Relaxed structures: P-3m1 SnS2(0001) on P-4m2 InGaSb2(112) [zincblende (110)]

10 cells of SnS2(0001) on 2 of InGaSb2(112), with [1-100] along [1-10]; the film is strained by −0.9% and −2.2% in the plane and +1.2% along its normal. The learned potential PET-MAD placed the film on the substrate, for up to three pairs of terminations. DFT then relaxed up to 6 Å on each side of the interface, with the rest of the substrate held and the rest of the film rigid, and the same atoms of each slab alone.

The interface (20 Ga, 20 In, 80 S, 40 Sb and 40 Sn atoms), relaxed in r2SCAN+rVV10:
200
Lattice="6.2857 0 0 0 17.9242 0 0 0 60.48" pbc="T T F"
Sb 1.496 8.559 7.861
Sb 1.496 17.521 7.861
Sb 1.278 4.318 8.012
Sb 1.278 13.28 8.012
In 2.678 1.993 8.704
In 2.678 10.956 8.704
Ga 2.702 6.405 8.768
Ga 2.702 15.367 8.768
In 0.081 8.692 10.337
In 0.081 17.654 10.337
Ga 0.04 4.2 10.385
Sb 4.767 6.367 10.391
Ga 0.04 13.162 10.385
Sb 4.767 15.329 10.391
Sb 4.758 2.045 10.546
Sb 4.758 11.007 10.546
Sb 1.571 4.149 12.599
Sb 1.571 13.111 12.599
Ga 3.143 1.987 12.676
In 3.143 6.468 12.676
Ga 3.143 10.949 12.676
In 3.143 15.43 12.676
Sb 1.571 8.787 12.754
Sb 1.571 17.749 12.754
Sb 4.714 1.944 14.839
Sb 4.714 10.906 14.839
In 0 4.263 14.917
Ga 0 8.745 14.917
In 0 13.226 14.917
Ga 0 17.707 14.917
Sb 4.714 6.583 14.994
Sb 4.714 15.545 14.994
Sb 1.571 8.702 17.079
Sb 1.571 17.664 17.079
In 3.143 2.059 17.157
Sb 1.571 4.378 17.234
Ga 3.143 6.54 17.157
In 3.143 11.021 17.157
Sb 1.571 13.341 17.234
Ga 3.143 15.502 17.157
Sb 4.714 6.498 19.32
Sb 4.714 15.46 19.32
Ga 0 4.336 19.397
In 0 8.817 19.397
Ga 0 13.298 19.397
In 0 17.779 19.397
Sb 4.714 2.174 19.475
Sb 4.714 11.136 19.475
Ga 3.143 2.132 21.637
Sb 1.571 4.294 21.56
In 3.143 6.613 21.637
Ga 3.143 11.094 21.637
Sb 1.571 13.256 21.56
In 3.143 15.575 21.637
Sb 1.571 8.932 21.715
Sb 1.571 17.894 21.715
Sb 4.674 2.055 23.829
Sb 4.684 11.022 23.817
In 6.269 4.36 23.858
Sb 4.732 6.709 23.944
Ga 0 8.883 23.859
In 6.268 13.333 23.857
Ga -0.001 17.846 23.866
Sb 4.723 15.675 23.952
Sb 1.598 8.805 26.008
Sb 1.583 17.763 26.03
Sb 1.644 4.493 26.124
Ga 3.195 6.667 26.134
Sb 1.627 13.453 26.134
Ga 3.184 15.632 26.146
In 3.197 2.142 26.248
In 3.199 11.116 26.221
Ga 5.883 4.468 27.76
Ga 5.863 13.404 27.774
In 5.841 8.861 27.906
In 5.828 17.805 27.941
Sb 4.411 6.531 28.5
Sb 4.391 15.466 28.515
Sb 4.662 2.319 28.657
Sb 4.612 11.26 28.662
S 5.991 0.237 31.699
S 2.808 2.035 31.709
S 5.998 3.848 31.708
S 2.828 5.611 31.697
S 6.033 7.434 31.706
S 2.86 9.209 31.681
S 6.055 10.998 31.733
S 2.848 12.799 31.69
S 6.024 14.568 31.703
S 2.828 16.395 31.696
Sn 3.884 0.244 33.183
Sn 0.756 2.041 33.209
Sn 3.89 3.836 33.179
Sn 0.766 5.621 33.216
Sn 3.913 7.418 33.154
Sn 0.784 9.207 33.229
Sn 3.923 11.002 33.164
Sn 0.783 12.798 33.232
Sn 3.908 14.584 33.16
Sn 0.761 16.379 33.203
S 1.804 0.245 34.692
S 4.94 2.039 34.658
S 1.817 3.827 34.695
S 4.944 5.633 34.661
S 1.84 7.411 34.68
S 4.95 9.204 34.661
S 1.856 11.002 34.688
S 4.951 12.796 34.664
S 1.835 14.599 34.684
S 4.945 16.373 34.657
S 6.013 0.249 37.735
S 2.87 2.041 37.735
S 6.013 3.833 37.735
S 2.87 5.626 37.735
S 6.013 7.418 37.735
S 2.87 9.211 37.735
S 6.013 11.003 37.735
S 2.87 12.796 37.735
S 6.013 14.588 37.735
S 2.87 16.38 37.735
Sn 3.917 0.25 39.22
Sn 0.774 2.042 39.22
Sn 3.917 3.834 39.22
Sn 0.774 5.627 39.22
Sn 3.917 7.419 39.22
Sn 0.774 9.212 39.22
Sn 3.917 11.004 39.22
Sn 0.774 12.797 39.22
Sn 3.917 14.589 39.22
Sn 0.774 16.381 39.22
S 1.821 0.249 40.703
S 4.964 2.042 40.703
S 1.821 3.834 40.703
S 4.964 5.627 40.703
S 1.821 7.419 40.703
S 4.964 9.211 40.703
S 1.821 11.004 40.703
S 4.964 12.796 40.703
S 1.821 14.589 40.703
S 4.964 16.381 40.703
S 6.013 0.249 43.735
S 2.87 2.041 43.735
S 6.013 3.833 43.735
S 2.87 5.626 43.735
S 6.013 7.418 43.735
S 2.87 9.211 43.735
S 6.013 11.003 43.735
S 2.87 12.796 43.735
S 6.013 14.588 43.735
S 2.87 16.38 43.735
Sn 3.917 0.25 45.22
Sn 0.774 2.042 45.22
Sn 3.917 3.834 45.22
Sn 0.774 5.627 45.22
Sn 3.917 7.419 45.22
Sn 0.774 9.212 45.22
Sn 3.917 11.004 45.22
Sn 0.774 12.797 45.22
Sn 3.917 14.589 45.22
Sn 0.774 16.381 45.22
S 1.821 0.249 46.703
S 4.964 2.042 46.703
S 1.821 3.834 46.703
S 4.964 5.627 46.703
S 1.821 7.419 46.703
S 4.964 9.211 46.703
S 1.821 11.004 46.703
S 4.964 12.796 46.703
S 1.821 14.589 46.703
S 4.964 16.381 46.703
S 6.032 0.257 49.728
S 2.889 2.05 49.728
S 6.032 3.842 49.728
S 2.889 5.635 49.728
S 6.032 7.427 49.728
S 2.889 9.22 49.728
S 6.032 11.012 49.728
S 2.889 12.804 49.728
S 6.032 14.597 49.728
S 2.889 16.389 49.728
Sn 3.939 0.259 51.212
Sn 0.796 2.051 51.212
Sn 3.939 3.844 51.212
Sn 0.796 5.636 51.212
Sn 3.939 7.428 51.212
Sn 0.796 9.221 51.212
Sn 3.939 11.013 51.212
Sn 0.796 12.806 51.212
Sn 3.939 14.598 51.212
Sn 0.796 16.391 51.212
S 1.843 0.258 52.696
S 4.986 2.051 52.696
S 1.843 3.843 52.696
S 4.986 5.636 52.696
S 1.843 7.428 52.696
S 4.986 9.22 52.696
S 1.843 11.013 52.696
S 4.986 12.805 52.696
S 1.843 14.598 52.696
S 4.986 16.39 52.696

The strained slab of P-3m1 SnS2(0001) alone (80 S and 40 Sn atoms), relaxed in r2SCAN+rVV10:
120
Lattice="6.2857 0 0 0 17.9242 0 0 0 34.56" pbc="T T F"
S 6.018 0.247 6.804
S 2.876 2.04 6.804
S 6.017 3.832 6.804
S 2.875 5.624 6.803
S 6.019 7.416 6.804
S 2.877 9.208 6.803
S 6.019 11 6.803
S 2.874 12.793 6.803
S 6.017 14.586 6.806
S 2.874 16.378 6.804
Sn 3.925 0.247 8.287
Sn 0.783 2.041 8.287
Sn 3.924 3.833 8.287
Sn 0.783 5.625 8.288
Sn 3.926 7.417 8.287
Sn 0.784 9.209 8.287
Sn 3.926 11.003 8.287
Sn 0.782 12.794 8.288
Sn 3.923 14.586 8.288
Sn 0.782 16.38 8.288
S 1.831 0.248 9.772
S 4.973 2.041 9.771
S 1.83 3.832 9.773
S 4.973 5.623 9.772
S 1.831 7.416 9.771
S 4.974 9.21 9.77
S 1.831 11.001 9.771
S 4.973 12.794 9.772
S 1.828 14.586 9.773
S 4.971 16.378 9.772
S 6.031 0.246 12.796
S 2.888 2.038 12.796
S 6.031 3.831 12.796
S 2.888 5.623 12.796
S 6.031 7.415 12.796
S 2.888 9.208 12.796
S 6.031 11 12.796
S 2.888 12.793 12.796
S 6.031 14.585 12.796
S 2.888 16.378 12.796
Sn 3.936 0.247 14.281
Sn 0.793 2.039 14.281
Sn 3.936 3.832 14.281
Sn 0.793 5.624 14.281
Sn 3.936 7.417 14.281
Sn 0.793 9.209 14.281
Sn 3.936 11.001 14.281
Sn 0.793 12.794 14.281
Sn 3.936 14.586 14.281
Sn 0.793 16.379 14.281
S 1.839 0.247 15.764
S 4.982 2.039 15.764
S 1.839 3.832 15.764
S 4.982 5.624 15.764
S 1.839 7.416 15.764
S 4.982 9.209 15.764
S 1.839 11.001 15.764
S 4.982 12.794 15.764
S 1.839 14.586 15.764
S 4.982 16.378 15.764
S 6.031 0.246 18.796
S 2.888 2.038 18.796
S 6.031 3.831 18.796
S 2.888 5.623 18.796
S 6.031 7.415 18.796
S 2.888 9.208 18.796
S 6.031 11 18.796
S 2.888 12.793 18.796
S 6.031 14.585 18.796
S 2.888 16.378 18.796
Sn 3.936 0.247 20.281
Sn 0.793 2.039 20.281
Sn 3.936 3.832 20.281
Sn 0.793 5.624 20.281
Sn 3.936 7.417 20.281
Sn 0.793 9.209 20.281
Sn 3.936 11.001 20.281
Sn 0.793 12.794 20.281
Sn 3.936 14.586 20.281
Sn 0.793 16.379 20.281
S 1.839 0.247 21.764
S 4.982 2.039 21.764
S 1.839 3.832 21.764
S 4.982 5.624 21.764
S 1.839 7.416 21.764
S 4.982 9.209 21.764
S 1.839 11.001 21.764
S 4.982 12.794 21.764
S 1.839 14.586 21.764
S 4.982 16.378 21.764
S 6.05 0.255 24.789
S 2.907 2.047 24.789
S 6.05 3.84 24.789
S 2.907 5.632 24.789
S 6.05 7.424 24.789
S 2.907 9.217 24.789
S 6.05 11.009 24.789
S 2.907 12.802 24.789
S 6.05 14.594 24.789
S 2.907 16.387 24.789
Sn 3.957 0.256 26.272
Sn 0.815 2.049 26.272
Sn 3.957 3.841 26.272
Sn 0.815 5.633 26.272
Sn 3.957 7.426 26.272
Sn 0.815 9.218 26.272
Sn 3.957 11.011 26.272
Sn 0.815 12.803 26.272
Sn 3.957 14.595 26.272
Sn 0.815 16.388 26.272
S 1.861 0.256 27.757
S 5.004 2.048 27.757
S 1.861 3.841 27.757
S 5.004 5.633 27.757
S 1.861 7.425 27.757
S 5.004 9.218 27.757
S 1.861 11.01 27.757
S 5.004 12.803 27.757
S 1.861 14.595 27.757
S 5.004 16.387 27.757
